Relaxed surfaces of Sb16Te3 (R-3m)

Miller indices refer to the conventional cell with roughly a = 4.4 Å, c = 109.7 Å. A slab's termination, or an adsorbate's site, needn't be the most stable one. Unless it was free, the lattice is the bulk crystal's, which may come from another functional.

A (0001) slab (Sb16Te3), relaxed in r2SCAN+rVV10 with the first 13 atoms held:
19
Lattice="4.3208 0 0 -2.1604 3.742 0 0 0 48.3459" pbc="T T F"
Sb 0 0 12.466
Sb 0 2.495 14.739
Sb 2.16 1.247 16.253
Sb 0 0 18.526
Sb 0 2.495 20.04
Sb 2.16 1.247 22.312
Sb 0 0 23.826
Sb 0 2.495 26.099
Sb 2.16 1.247 27.612
Sb 0 0 29.907
Sb 0 2.495 31.425
Te 2.16 1.247 33.929
Sb 0 0 35.62
Sb 0 0 7.115
Sb 0 2.495 8.627
Sb 2.16 1.247 10.961
Te 0 2.495 37.563
Sb 2.16 1.247 39.539
Te 0 0 41.195
